Relaxed point defects in GaAlTe2 (P-6m2)

Each is one defect in a periodic cell, named by the atoms that it adds and removes. Nearby atoms may have rearranged, and its site needn't be the most stable one. Unless it was free, the lattice is the bulk crystal's, which may come from another functional.

Al in place of one Te atom (Al15Ga14Te27, charge -3), loosely relaxed in r2SCAN+rVV10:
56
Lattice="8.1522 7.06 0 -2.0381 10.5901 0 0 0 17.1422" pbc="T T T"
Ga 4.055 7.046 1.212
Ga -0.037 7.057 1.249
Ga 6.102 10.589 1.249
Ga 4.067 14.072 1.253
Ga 1.716 10.728 1.436
Ga -1.797 10.75 1.447
Ga 2.045 3.139 1.592
Te 2.01 8.189 2.445
Te 6.05 8.241 2.45
Te -0.04 4.727 2.471
Te 4.096 4.727 2.473
Te 4.035 11.718 2.458
Te 6.064 15.279 2.457
Al -0.042 11.64 2.973
Te 0.027 0.084 5.82
Te 4.057 7.137 5.936
Te 2.04 10.689 5.86
Te 2.058 3.617 5.978
Te 0.017 7.105 6.005
Te 6.129 10.652 5.96
Te 4.113 14.208 5.964
Al 0.014 9.517 7.147
Al 0.017 2.374 7.185
Al 6.112 6.016 7.226
Al 4.087 9.491 7.218
Al 2.094 13.012 7.201
Al 6.116 12.999 7.237
Al 2.096 5.946 7.26
Al 0.01 2.34 9.746
Al 0.018 9.454 9.719
Al 2.118 5.903 9.807
Al 6.072 5.879 9.776
Al 4.115 9.396 9.773
Al 2.086 12.969 9.761
Al 6.118 12.967 9.791
Te 2.049 3.522 11.037
Te 0.024 7.096 11.014
Te -2.035 10.583 11.028
Te 2.048 10.599 11.024
Te 6.136 10.607 11.045
Te 4.099 7.086 11.147
Te 4.088 14.128 11.107
Te 1.992 8.243 14.708
Te 6.095 8.223 14.692
Te 4.036 11.747 14.702
Te 6.078 15.302 14.704
Te 0.021 4.666 14.783
Te 4.005 4.656 14.772
Te -0.035 11.764 14.759
Ga 4.057 7.054 15.934
Ga -0.032 7.056 15.965
Ga 6.09 10.575 15.96
Ga 4.068 14.1 15.964
Ga 8.141 7.054 16.12
Ga 2.012 10.589 16.114
Ga 2.032 3.453 16.244

Al in place of one Te atom (Al15Ga14Te27, charge +2, atomic moments summing to 0.5 μB), relaxed in r2SCAN+rVV10:
56
Lattice="8.1522 7.06 0 -2.0381 10.5901 0 0 0 17.1422" pbc="T T T"
Ga 1.919 3.725 1.071
Ga 7.912 6.927 1.081
Ga -0.075 7.059 1.278
Ga 3.91 7.106 1.283
Ga 5.955 10.58 1.272
Ga 3.955 14.15 1.27
Ga 1.542 10.839 1.439
Te -0.089 4.629 2.521
Te 3.886 4.655 2.523
Te 6.061 8.188 2.509
Te 3.911 11.818 2.524
Te 6.04 15.33 2.54
Te 1.882 8.296 2.559
Al 0.39 11.585 3.866
Te 2.145 3.509 5.944
Te 0.087 7.072 5.94
Te 4.187 7.066 5.897
Te -1.888 10.629 5.917
Te 6.241 10.611 5.916
Te 4.188 14.125 5.928
Te 2.134 10.617 6.031
Al 0.101 2.374 7.235
Al 2.155 5.929 7.191
Al 6.213 5.88 7.185
Al 4.292 9.377 7.207
Al 6.223 12.948 7.23
Al 0.084 9.387 7.264
Al 2.179 13.01 7.265
Al 0.116 2.363 9.801
Al 2.159 5.876 9.764
Al 6.255 5.894 9.761
Al 0.113 9.415 9.817
Al 4.204 9.421 9.777
Al 6.236 12.947 9.791
Al 2.169 12.969 9.821
Te 0.125 7.053 11.047
Te 4.192 7.06 11.009
Te 2.163 10.596 11.035
Te 2.144 3.55 11.053
Te -1.937 10.601 11.055
Te 6.217 10.598 11.059
Te 4.205 14.148 11.055
Te -0.086 11.754 14.559
Te -0.17 4.724 14.706
Te 3.96 4.744 14.705
Te 5.954 8.25 14.727
Te 5.997 15.274 14.706
Te 1.899 8.297 14.792
Te 3.892 11.776 14.795
Ga 1.909 3.474 15.785
Ga 8.095 7.097 15.791
Ga -0.106 7.052 15.99
Ga 3.936 7.07 15.991
Ga 5.969 10.601 15.988
Ga 3.96 14.15 15.984
Ga 1.848 10.645 16.104

Al in place of one Te atom (Al15Ga14Te27, charge -2, atomic moments summing to 0.3 μB), relaxed in r2SCAN+rVV10:
56
Lattice="8.1522 7.06 0 -2.0381 10.5901 0 0 0 17.1422" pbc="T T T"
Ga 4.062 7.034 1.224
Ga -0.047 7.06 1.263
Ga 6.121 10.565 1.275
Ga 4.054 14.045 1.27
Ga 2.043 3.318 1.515
Ga 1.851 10.623 1.455
Ga -1.938 10.658 1.459
Te -0.041 4.735 2.498
Te 4.106 4.725 2.499
Te 2.016 8.14 2.492
Te 6.028 8.229 2.507
Te 4.065 11.7 2.502
Te 6.045 15.247 2.498
Al -0.04 11.707 2.603
Te 0.02 0.068 5.885
Te 2.053 3.602 5.928
Te 2.047 10.666 5.902
Te 0.013 7.12 5.96
Te 4.081 7.122 5.952
Te 6.129 10.654 5.954
Te 4.096 14.182 5.953
Al 0.031 2.397 7.193
Al 2.064 5.939 7.221
Al 6.137 5.961 7.208
Al 0.021 9.493 7.185
Al 4.091 9.482 7.207
Al 2.06 13.008 7.2
Al 6.134 13.005 7.223
Al 0.03 2.387 9.758
Al 2.074 5.927 9.776
Al 6.134 5.931 9.765
Al 0.025 9.474 9.753
Al 4.1 9.46 9.765
Al 2.063 12.995 9.764
Al 6.139 12.993 9.779
Te 2.052 3.572 11.05
Te 0.022 7.119 11.04
Te 2.053 10.64 11.047
Te 6.135 10.634 11.041
Te 0.019 0.043 11.05
Te 4.095 7.112 11.059
Te 4.09 14.168 11.055
Te 1.997 8.222 14.721
Te 6.095 8.211 14.711
Te 4.033 11.712 14.736
Te 6.067 15.281 14.731
Te 4.028 4.65 14.751
Te -0.004 4.665 14.769
Te -0.041 11.737 14.847
Ga 4.06 7.033 15.944
Ga -0.031 7.043 15.977
Ga 6.098 10.553 15.986
Ga 4.057 14.069 15.982
Ga 8.1 7.017 16.14
Ga 2.03 10.539 16.139
Ga 2.028 3.502 16.189

Te in place of one Ga atom (Al14Ga13Te29, charge +1), relaxed in r2SCAN+rVV10:
56
Lattice="8.1522 7.06 0 -2.0381 10.5901 0 0 0 17.1422" pbc="T T T"
Ga 3.928 14.12 1.138
Ga 2.121 3.597 1.2
Ga 0.005 6.93 1.153
Ga 3.9 7.049 1.157
Ga 2.178 10.491 1.172
Ga 6.089 10.715 1.171
Te 8.125 7.086 1.645
Te 0.036 4.608 2.486
Te 4.074 4.79 2.519
Te 1.897 8.2 2.496
Te 5.632 8.478 2.533
Te 4.087 11.847 2.501
Te 0.393 11.876 2.528
Te 6.051 14.809 2.549
Te 0.014 0.014 5.97
Te 2.051 3.544 6.017
Te 0.015 7.071 6.026
Te 4.088 7.071 6.029
Te 2.056 10.597 6.015
Te 6.128 10.606 6.015
Te 4.082 14.137 6.03
Al 0.021 2.355 7.271
Al 2.06 5.892 7.296
Al 6.148 5.905 7.28
Al 0.014 9.432 7.274
Al 4.103 9.427 7.286
Al 2.053 12.948 7.286
Al 6.134 12.955 7.286
Al 0.021 2.354 9.834
Al 6.149 5.902 9.842
Al 0.013 9.432 9.839
Al 4.096 9.427 9.845
Al 2.062 12.958 9.845
Al 6.137 12.951 9.844
Al 2.062 5.894 9.855
Te 0.015 0.016 11.126
Te 2.046 3.534 11.106
Te 0.01 7.078 11.107
Te 4.098 7.076 11.111
Te 2.046 10.607 11.108
Te 6.13 10.597 11.108
Te 4.095 14.137 11.109
Te -0.011 4.677 14.603
Te 4.038 4.706 14.565
Te 2.009 8.231 14.582
Te 4.054 11.768 14.577
Te 6.087 15.314 14.744
Te 6.099 8.225 14.784
Te -0.014 11.743 14.793
Ga 2.053 3.573 15.914
Ga 0.026 7.01 15.874
Ga 3.996 7.016 15.881
Ga 2.111 10.538 15.894
Ga 6.094 10.654 15.896
Ga 4.002 14.098 15.862
Ga 6.107 17.637 16.003

Te in place of one Ga atom (Al14Ga13Te29, charge -1), loosely relaxed in r2SCAN+rVV10:
56
Lattice="8.1522 7.06 0 -2.0381 10.5901 0 0 0 17.1422" pbc="T T T"
Te 7.93 7.798 0.636
Ga 1.999 10.543 1.119
Ga 2.076 3.527 1.207
Ga -0.199 7.091 1.285
Ga 4.147 14.249 1.273
Ga 4.122 7.18 1.383
Ga 6.034 10.47 1.373
Te -0.098 11.695 2.338
Te 0.001 4.663 2.417
Te 1.893 8.236 2.409
Te 3.899 11.857 2.381
Te 4.059 4.754 2.464
Te 6.062 15.152 2.73
Te 5.655 8.484 3.041
Te 0.007 0.01 6.016
Te 2.042 3.528 6.013
Te 0.012 7.071 6.011
Te 2.037 10.604 5.999
Te 4.065 14.122 6.025
Te 4.063 7.041 6.055
Te 6.131 10.645 6.053
Al 0.017 2.358 7.286
Al 2.028 5.877 7.298
Al 6.136 5.878 7.289
Al 0.018 9.42 7.283
Al 4.092 9.426 7.255
Al 2.045 12.945 7.297
Al 6.132 12.994 7.304
Al 0.02 2.37 9.84
Al 2.051 5.902 9.843
Al 6.135 5.884 9.843
Al 0.033 9.412 9.844
Al 4.109 9.417 9.811
Al 2.051 12.947 9.853
Al 6.134 12.979 9.859
Te 2.045 3.559 11.108
Te 0.02 7.071 11.137
Te 4.09 7.075 11.1
Te -2.021 10.601 11.103
Te 2.075 10.582 11.101
Te 6.122 10.611 11.097
Te 4.073 14.132 11.133
Te 0.262 11.913 14.374
Te 6.069 8.296 14.539
Te 6.183 15.249 14.529
Te 4.131 4.799 14.745
Te 2.08 8.172 14.74
Te 4.152 11.815 14.746
Te -0.014 4.671 14.778
Ga -1.817 10.682 15.353
Ga 2.072 10.592 15.846
Ga 2.111 3.51 15.921
Ga -0.011 7.065 15.999
Ga 4.157 14.211 15.982
Ga 4.201 7.116 16.066
Ga 6.134 10.518 16.063

Te in place of one Ga atom (Al14Ga13Te29, charge -3), loosely relaxed in r2SCAN+rVV10:
56
Lattice="8.1522 7.06 0 -2.0381 10.5901 0 0 0 17.1422" pbc="T T T"
Te -1.684 10.786 0.489
Ga 2.015 3.253 1.304
Ga -0.247 7.145 1.313
Ga 4.201 7.178 1.301
Ga 6.12 10.368 1.315
Ga 1.774 10.709 1.315
Ga 4.222 14.231 1.355
Te 4.047 4.762 2.339
Te 1.931 8.24 2.328
Te 4.074 11.759 2.319
Te 0 4.648 2.352
Te 5.845 8.344 2.908
Te 6.085 15.094 2.939
Te 0.325 11.972 3.072
Te 4.067 7.04 6.01
Te 0.013 7.053 5.994
Te -2.035 10.588 6.022
Te 2.07 10.561 6.035
Te 6.112 10.611 5.999
Te 4.044 14.103 5.996
Te 2.022 3.571 6.052
Al -0.007 2.361 7.272
Al 2.044 5.914 7.312
Al 6.114 5.862 7.27
Al 0.019 9.397 7.273
Al 4.117 9.387 7.279
Al 2.023 12.935 7.277
Al 6.121 12.961 7.258
Al 0.001 2.355 9.825
Al 2.046 5.887 9.839
Al 6.104 5.851 9.826
Al 0.026 9.383 9.827
Al 4.114 9.377 9.832
Al 2.022 12.91 9.83
Al 6.121 12.952 9.819
Te 2.027 3.536 11.097
Te 0.002 7.043 11.124
Te 4.073 7.032 11.126
Te 2.064 10.547 11.099
Te 6.118 10.607 11.103
Te 4.049 14.088 11.102
Te 6.114 17.634 11.074
Te 0.163 11.877 14.281
Te 5.944 8.321 14.363
Te 6.094 15.16 14.363
Te -0.005 4.68 14.846
Te 4.08 4.73 14.844
Te 1.972 8.247 14.861
Te 4.074 11.788 14.885
Ga 0.016 0.033 15.226
Ga 2.044 3.346 16.002
Ga -0.166 7.127 16.017
Ga 4.17 7.14 16.002
Ga 6.132 10.424 16.017
Ga 1.859 10.692 16.01
Ga 4.2 14.23 16.039

Te in place of one Ga atom (Al14Ga13Te29, charge -2, atomic moments summing to 0.6 μB), relaxed in r2SCAN+rVV10:
56
Lattice="8.1522 7.06 0 -2.0381 10.5901 0 0 0 17.1422" pbc="T T T"
Te 0.15 0.572 0.624
Ga 4.152 7.118 1.242
Ga 2.059 3.296 1.299
Ga -0.187 7.076 1.339
Ga 6.13 10.428 1.271
Ga 1.9 10.652 1.334
Ga 4.204 14.205 1.353
Te 0.02 4.613 2.395
Te 4.072 4.756 2.39
Te 1.974 8.197 2.383
Te 4.09 11.747 2.368
Te 5.923 8.284 2.753
Te 6.105 15.136 2.828
Te 0.35 11.93 2.996
Te 2.034 3.555 6.037
Te 4.075 7.048 6.008
Te 0.02 7.056 5.983
Te -2.026 10.59 6.012
Te 2.073 10.558 6.039
Te 6.121 10.598 6.003
Te 4.052 14.106 5.99
Al 6.127 12.96 7.245
Al 0.008 2.354 7.274
Al 2.045 5.903 7.295
Al 6.126 5.866 7.263
Al 0.02 9.395 7.271
Al 4.121 9.388 7.287
Al 2.038 12.933 7.275
Al 0.009 2.354 9.83
Al 2.045 5.889 9.834
Al 6.115 5.856 9.822
Al 0.024 9.389 9.828
Al 4.111 9.386 9.838
Al 2.042 12.924 9.83
Al 6.129 12.952 9.808
Te 2.039 3.536 11.098
Te 0 7.046 11.12
Te 4.078 7.035 11.113
Te 2.06 10.565 11.099
Te 6.122 10.611 11.098
Te 4.074 14.096 11.104
Te 6.116 17.636 11.083
Te 5.898 8.323 14.361
Te 0.103 11.834 14.386
Te 6.08 15.189 14.513
Te -0.024 4.672 14.821
Te 4.074 4.713 14.782
Te 1.958 8.234 14.813
Te 4.019 11.772 14.85
Ga 8.079 7.128 15.329
Ga 2.046 3.391 16.001
Ga -0.115 7.078 16.045
Ga 4.119 7.106 15.95
Ga 6.096 10.445 15.984
Ga 1.881 10.637 16.024
Ga 4.125 14.178 16.052

Te in place of one Al atom (Al13Ga14Te29, charge +1), relaxed in r2SCAN+rVV10:
56
Lattice="8.1522 7.06 0 -2.0381 10.5901 0 0 0 17.1422" pbc="T T T"
Ga 2.024 3.504 1.217
Ga -0.013 7.038 1.232
Ga 4.079 7.053 1.234
Ga -2.03 10.577 1.249
Ga 6.126 10.567 1.215
Ga 2.034 10.582 1.256
Ga 4.079 14.106 1.27
Te -0.014 4.685 2.486
Te 4.034 4.692 2.486
Te 2.019 8.219 2.478
Te 6.105 8.23 2.49
Te 4.09 11.735 2.503
Te -0.01 11.765 2.509
Te 6.106 15.289 2.505
Te 0.013 7.103 5.925
Te 4.152 7.161 5.889
Te 3.967 14.21 5.917
Te 2.067 10.611 5.951
Te 6.059 10.691 6.007
Te 0.018 0.145 6.115
Te 2.104 3.584 6.063
Al 6.177 5.969 7.197
Al 2.148 6.061 7.182
Al -0.037 9.466 7.188
Al 6.042 13.137 7.179
Al 4.036 9.408 7.282
Al 2.118 12.895 7.306
Te -0.014 3.65 7.918
Al 0.074 9.374 9.744
Al 6.047 5.831 9.753
Al 2.074 5.944 9.753
Al 4.039 9.364 9.846
Al 6.108 13.01 9.756
Al 2.108 12.872 9.858
Al -0.003 2.281 10.219
Te 0.013 7.033 11.05
Te 2.109 3.57 11.078
Te 4.089 7.036 11.13
Te 2.023 10.55 11.145
Te 6.042 10.64 11.094
Te 4.077 14.116 11.124
Te 6.107 17.522 11.061
Te -0.013 4.694 14.672
Te 4.065 4.687 14.699
Te 2.023 8.226 14.707
Te 6.108 8.218 14.686
Te -0.013 11.744 14.687
Te 4.057 11.759 14.701
Te 6.093 15.28 14.708
Ga 2.029 3.509 15.933
Ga -0.003 7.037 15.949
Ga 4.079 7.041 15.945
Ga 6.117 10.575 15.931
Ga -2.035 10.576 15.96
Ga 2.04 10.58 15.966
Ga 4.07 14.101 15.976

Te in place of one Al atom (Al13Ga14Te29, charge -1), loosely relaxed in r2SCAN+rVV10:
56
Lattice="8.1522 7.06 0 -2.0381 10.5901 0 0 0 17.1422" pbc="T T T"
Ga 1.995 3.543 1.203
Ga -0.04 7.089 1.217
Ga 4.012 7.096 1.238
Ga 8.107 7.056 1.234
Ga 1.974 10.605 1.194
Ga 6.049 10.615 1.241
Ga 4.031 14.146 1.21
Te 3.968 11.804 2.447
Te -0.046 4.734 2.457
Te 4.008 4.729 2.469
Te 6.056 8.246 2.475
Te 1.968 8.272 2.499
Te -0.059 11.79 2.472
Te 6.058 15.293 2.494
Te 5.838 10.739 5.467
Te 8.142 7.059 5.879
Te 4.077 7.074 6.003
Te 0.014 7.017 6.092
Te 1.97 10.604 6.091
Te 3.921 14.182 6.058
Te 1.902 3.44 6.194
Al 4.207 9.518 7.083
Al 6.017 12.791 7.074
Al 6.216 5.989 7.204
Al -0.148 9.447 7.208
Al 2.103 5.867 7.303
Al 2.007 12.919 7.384
Te -0.124 3.269 8.142
Al 6.204 12.831 9.648
Al 4.283 9.428 9.676
Al 2.167 5.807 9.847
Al 6.242 5.937 9.768
Al 0.068 9.392 9.755
Al 2.145 12.947 9.93
Al 0.311 2.418 10.495
Te 0.047 6.99 10.966
Te 4.196 7.119 11.028
Te 2.167 10.504 11.007
Te 4.246 14.139 11.025
Te -1.906 10.512 11.225
Te 6.142 10.623 11.222
Te 2.374 3.645 11.466
Te 2.001 8.245 14.642
Te -0.051 4.726 14.686
Te 4.065 4.761 14.708
Te 6.077 8.261 14.689
Te -0.046 11.781 14.676
Te 4.031 11.789 14.669
Te 6.087 15.308 14.662
Ga 2.02 3.552 15.921
Ga -0.017 7.086 15.932
Ga 8.123 7.061 15.944
Ga 2.004 10.588 15.913
Ga 4.064 14.144 15.936
Ga 4.044 7.106 15.957
Ga 6.073 10.612 15.954

Te in place of one Al atom (Al13Ga14Te29, charge -3), loosely relaxed in r2SCAN+rVV10:
56
Lattice="8.1522 7.06 0 -2.0381 10.5901 0 0 0 17.1422" pbc="T T T"
Ga 0.01 7.08 1.216
Ga 4.077 7.083 1.214
Ga 2.054 10.61 1.219
Ga 4.068 14.137 1.218
Ga 2.073 3.584 1.257
Ga -2.035 10.574 1.258
Ga 6.091 10.641 1.261
Te -0.004 4.74 2.492
Te 4.108 4.765 2.511
Te 2.03 8.261 2.493
Te 6.094 8.261 2.471
Te 0.008 11.788 2.464
Te 4.028 11.808 2.522
Te 6.11 15.264 2.504
Te 6.123 17.433 5.471
Te 2.178 3.615 5.55
Te 5.981 10.632 5.6
Te 0.018 7.016 6.141
Te 4.107 7.08 6.169
Te 1.967 10.579 6.172
Te 4.08 14.108 6.159
Al 2.069 5.636 7.162
Al 6.369 6.011 7.158
Al -0.263 9.516 7.18
Al 4.253 9.538 7.174
Al 6.122 12.698 7.156
Al 1.829 13.067 7.16
Te 0.052 2.086 8.189
Al 2.053 5.694 9.731
Al 6.339 5.977 9.728
Al -0.194 9.477 9.736
Al 4.222 9.466 9.733
Al 6.131 12.748 9.736
Al 1.885 13.017 9.729
Al 0.02 2.303 10.609
Te 0.008 7.011 10.902
Te 4.119 7.036 10.871
Te 1.997 10.571 10.862
Te 4.084 14.101 10.883
Te 2.181 3.606 11.443
Te 5.976 10.636 11.417
Te 6.129 17.45 11.507
Te 2.034 8.266 14.609
Te -0.003 4.719 14.69
Te 4.084 4.759 14.66
Te 6.109 8.271 14.712
Te -0.006 11.793 14.722
Te 4.042 11.798 14.664
Te 6.111 15.279 14.692
Ga 0.037 7.08 15.932
Ga 4.06 7.097 15.932
Ga 2.049 10.586 15.935
Ga 4.061 14.139 15.947
Ga 2.07 3.579 15.961
Ga -2.037 10.578 15.965
Ga 6.096 10.64 15.964

Te in place of one Al atom (Al13Ga14Te29, charge -2, atomic moments summing to 0.6 μB), loosely relaxed in r2SCAN+rVV10:
56
Lattice="8.1522 7.06 0 -2.0381 10.5901 0 0 0 17.1422" pbc="T T T"
Ga 2.067 3.57 1.247
Ga 0.03 7.074 1.215
Ga 4.07 7.081 1.22
Ga -2.033 10.588 1.231
Ga 2.052 10.599 1.222
Ga 6.098 10.633 1.242
Ga 4.056 14.127 1.216
Te -0.005 4.735 2.481
Te 4.097 4.753 2.507
Te 2.031 8.257 2.507
Te 6.099 8.258 2.458
Te 0.003 11.782 2.46
Te 4.039 11.797 2.509
Te 6.112 15.274 2.455
Te 2.144 3.61 5.62
Te 5.992 10.642 5.642
Te 6.13 17.453 5.587
Te 0.027 7.007 6.123
Te 4.106 7.092 6.133
Te 1.982 10.58 6.148
Te 4.078 14.116 6.13
Al 2.089 5.678 7.177
Al 6.305 5.983 7.188
Al -0.187 9.465 7.203
Al 4.235 9.532 7.187
Al 6.116 12.732 7.17
Al 1.855 13.052 7.161
Te 0.017 2.061 8.073
Al 2.063 5.745 9.745
Al 4.209 9.474 9.748
Al 6.122 12.787 9.748
Al 1.904 13.004 9.736
Al 6.279 5.957 9.755
Al -0.135 9.458 9.76
Al 0.007 2.314 10.539
Te 0.006 7.02 10.931
Te 4.107 7.061 10.916
Te 2.012 10.582 10.906
Te 4.071 14.104 10.91
Te 2.158 3.609 11.387
Te 5.991 10.652 11.39
Te 6.13 17.474 11.439
Te 2.033 8.258 14.627
Te -0.003 4.722 14.698
Te 4.086 4.746 14.67
Te 6.105 8.26 14.708
Te 0 11.787 14.71
Te 4.048 11.793 14.667
Te 6.11 15.284 14.697
Ga 0.033 7.08 15.936
Ga 4.062 7.087 15.938
Ga -2.034 10.586 15.948
Ga 2.051 10.585 15.939
Ga 4.066 14.131 15.947
Ga 2.067 3.565 15.957
Ga 6.099 10.627 15.953

One interstitial Al atom (Al33Ga32Te64, charge +3), relaxed in r2SCAN+rVV10:
129
Lattice="16.3045 0 0 8.1522 14.1201 0 0 0 17.1422" pbc="T T T"
Ga 10.197 3.522 1.23
Ga 14.256 3.519 1.228
Ga 6.16 3.559 1.162
Ga 18.296 3.553 1.16
Ga 12.229 7.04 1.232
Ga 8.156 7.059 1.221
Ga 16.301 7.056 1.224
Ga 20.382 7.162 1.202
Ga 6.108 10.573 1.215
Ga 10.191 10.569 1.222
Ga 14.263 10.57 1.231
Ga 18.35 10.567 1.221
Ga 12.223 14.058 1.16
Ga 16.389 14.063 1.243
Ga 20.385 14.104 1.223
Ga 24.374 14.063 1.23
Te 2.066 1.187 2.427
Te 6.084 1.189 2.415
Te 4.077 4.692 2.406
Te 10.21 1.17 2.499
Te 14.253 1.171 2.501
Te 8.155 4.701 2.488
Te 12.229 4.693 2.497
Te 16.303 4.697 2.488
Te 6.127 8.236 2.498
Te 10.192 8.223 2.486
Te 14.266 8.221 2.49
Te 18.331 8.229 2.503
Te 8.149 11.736 2.486
Te 16.31 11.732 2.493
Te 12.225 11.754 2.49
Te 20.382 11.752 2.473
Al 4.077 2.349 4.2
Te 12.235 0.004 6.01
Te 10.188 3.536 6
Te 14.276 3.534 6.01
Te 8.16 7.061 6.016
Te 12.232 7.065 6.032
Te 16.308 7.063 6.01
Te 20.387 7.088 6.006
Te 6.121 10.594 6.01
Te 10.202 10.596 6.004
Te 14.264 10.595 5.999
Te 18.346 10.594 6.01
Te 8.148 14.113 5.995
Te 16.317 14.116 5.987
Te 4.08 0.044 6.14
Te 2.094 3.506 6.126
Te 6.076 3.508 6.121
Al 8.212 2.309 7.303
Al 16.258 2.309 7.302
Al 12.227 2.355 7.275
Al 10.196 5.878 7.294
Al 14.273 5.884 7.29
Al 6.11 5.952 7.301
Al 18.357 5.956 7.298
Al 8.16 9.425 7.28
Al 12.234 9.422 7.297
Al 16.306 9.426 7.278
Al 20.387 9.445 7.289
Al 10.128 12.916 7.313
Al 14.343 12.915 7.31
Al 18.358 12.943 7.279
Al 22.411 12.94 7.283
Al 4.087 2.354 7.52
Al 12.229 2.355 9.842
Al 8.158 9.425 9.848
Al 16.307 9.425 9.846
Al 8.158 2.35 9.879
Al 16.316 2.352 9.877
Al 6.122 5.874 9.874
Al 10.198 5.88 9.859
Al 14.269 5.886 9.853
Al 18.345 5.874 9.873
Al 12.235 9.421 9.864
Al 20.386 9.432 9.857
Al 10.194 12.941 9.885
Al 14.28 12.939 9.882
Al 22.422 12.946 9.854
Al 18.345 12.951 9.85
Al 4.085 2.353 10.049
Te 0.001 0.001 11.131
Te 8.162 -0.001 11.137
Te 12.232 0.006 11.11
Te 10.201 3.527 11.125
Te 14.267 3.528 11.106
Te 4.081 7.065 11.106
Te 8.157 7.069 11.107
Te 12.234 7.063 11.117
Te 16.31 7.068 11.104
Te 6.124 10.596 11.12
Te 10.19 10.585 11.132
Te 14.277 10.585 11.135
Te 18.342 10.599 11.114
Te 6.157 3.549 11.19
Te 18.315 3.549 11.187
Te 12.237 14.078 11.183
Te 2.028 1.164 14.661
Te 6.121 1.167 14.67
Te 10.185 1.168 14.703
Te 14.269 1.168 14.688
Te 4.075 4.712 14.661
Te 8.168 4.705 14.665
Te 12.23 4.69 14.68
Te 16.29 4.704 14.663
Te 6.121 8.224 14.67
Te 10.197 8.22 14.682
Te 14.262 8.221 14.684
Te 18.331 8.222 14.668
Te 12.23 11.738 14.669
Te 8.157 11.761 14.693
Te 16.299 11.762 14.71
Te 20.378 11.758 14.681
Ga 8.138 0.001 15.939
Ga 6.124 3.535 15.88
Ga 10.194 3.527 15.941
Ga 14.265 3.522 15.938
Ga 18.332 3.529 15.878
Ga 8.158 7.049 15.932
Ga 12.229 7.037 15.942
Ga 16.298 7.045 15.934
Ga 4.075 7.059 15.905
Ga 6.112 10.575 15.923
Ga 10.194 10.568 15.934
Ga 14.26 10.566 15.942
Ga 18.346 10.569 15.929
Ga 8.159 14.116 15.927
Ga 12.224 14.098 15.877
Ga 20.383 14.106 15.934

One interstitial Al atom (Al33Ga32Te64, charge +2, atomic moments summing to 0.6 μB), relaxed in r2SCAN+rVV10:
129
Lattice="16.3045 0 0 8.1522 14.1201 0 0 0 17.1422" pbc="T T T"
Ga 10.193 3.528 1.206
Ga 14.25 3.526 1.21
Ga 6.156 3.557 1.153
Ga 18.293 3.555 1.154
Ga 8.15 7.065 1.206
Ga 12.224 7.054 1.21
Ga 16.297 7.066 1.209
Ga 20.376 7.15 1.181
Ga 10.181 10.578 1.207
Ga 14.266 10.58 1.207
Ga 18.341 10.582 1.205
Ga 22.409 10.586 1.204
Ga 12.223 14.066 1.156
Ga 16.381 14.075 1.189
Ga 20.378 14.113 1.203
Ga 24.377 14.076 1.191
Te 2.048 1.183 2.41
Te 6.104 1.181 2.397
Te 4.075 4.702 2.394
Te 10.198 1.177 2.474
Te 14.253 1.175 2.477
Te 8.153 4.708 2.473
Te 12.222 4.703 2.478
Te 16.297 4.706 2.472
Te 6.115 8.24 2.476
Te 10.187 8.231 2.474
Te 14.262 8.233 2.474
Te 18.333 8.238 2.483
Te 8.144 11.756 2.471
Te 12.223 11.759 2.472
Te 16.304 11.755 2.474
Te 20.375 11.763 2.462
Al 4.077 2.352 4.196
Te 12.232 0.002 6.031
Te 10.188 3.534 6.039
Te 14.274 3.535 6.043
Te 8.154 7.061 6.043
Te 12.231 7.065 6.046
Te 16.31 7.064 6.044
Te 20.383 7.078 6.034
Te 6.117 10.598 6.036
Te 10.198 10.597 6.039
Te 14.266 10.598 6.032
Te 18.347 10.597 6.034
Te 16.315 14.118 6.026
Te 24.454 14.118 6.028
Te 2.079 3.512 6.145
Te 6.081 3.514 6.139
Te 4.079 0.04 6.155
Al 8.205 2.315 7.335
Al 16.257 2.316 7.336
Al 12.229 2.35 7.31
Al 10.195 5.886 7.321
Al 14.267 5.89 7.321
Al 6.108 5.95 7.334
Al 18.354 5.951 7.335
Al 8.152 9.424 7.311
Al 12.234 9.418 7.322
Al 16.31 9.428 7.311
Al 20.384 9.439 7.317
Al 10.131 12.92 7.341
Al 14.333 12.918 7.339
Al 18.359 12.942 7.312
Al 22.408 12.943 7.315
Al 4.081 2.357 7.522
Al 8.159 2.349 9.903
Al 12.23 2.353 9.875
Al 16.303 2.351 9.904
Al 6.115 5.889 9.902
Al 10.194 5.883 9.885
Al 14.266 5.887 9.884
Al 18.346 5.892 9.903
Al 8.153 9.421 9.877
Al 12.231 9.417 9.887
Al 16.309 9.423 9.877
Al 20.383 9.425 9.884
Al 10.184 12.943 9.907
Al 14.281 12.94 9.906
Al 18.347 12.946 9.881
Al 22.418 12.947 9.883
Al 4.08 2.354 10.055
Te 14.265 3.532 11.15
Te 8.156 7.067 11.147
Te 16.305 7.069 11.147
Te 8.161 0 11.168
Te 12.229 0.004 11.151
Te 16.302 0.001 11.167
Te 10.197 3.528 11.154
Te 6.153 3.552 11.2
Te 18.31 3.554 11.2
Te 12.23 7.063 11.151
Te 20.384 7.069 11.16
Te 6.118 10.595 11.153
Te 10.189 10.589 11.157
Te 14.273 10.588 11.159
Te 18.344 10.595 11.151
Te 12.234 14.078 11.198
Te 8.168 4.716 14.65
Te 16.278 4.717 14.648
Te 2.032 1.175 14.651
Te 6.111 1.175 14.654
Te 10.188 1.175 14.661
Te 14.261 1.177 14.662
Te 4.069 4.71 14.65
Te 12.227 4.706 14.661
Te 6.113 8.239 14.656
Te 10.188 8.231 14.662
Te 14.262 8.231 14.663
Te 18.333 8.236 14.654
Te 12.225 11.74 14.653
Te 8.149 11.763 14.662
Te 16.3 11.763 14.663
Te 20.377 11.765 14.66
Ga 8.147 -0.001 15.898
Ga 6.124 3.541 15.873
Ga 10.192 3.529 15.92
Ga 14.255 3.53 15.924
Ga 18.319 3.539 15.873
Ga 8.148 7.063 15.92
Ga 12.224 7.056 15.924
Ga 16.298 7.062 15.923
Ga 20.374 7.065 15.892
Ga 10.183 10.579 15.921
Ga 14.265 10.579 15.922
Ga 18.341 10.586 15.917
Ga 22.411 10.589 15.918
Ga 12.221 14.098 15.874
Ga 20.376 14.115 15.918
Ga 24.452 14.118 15.899
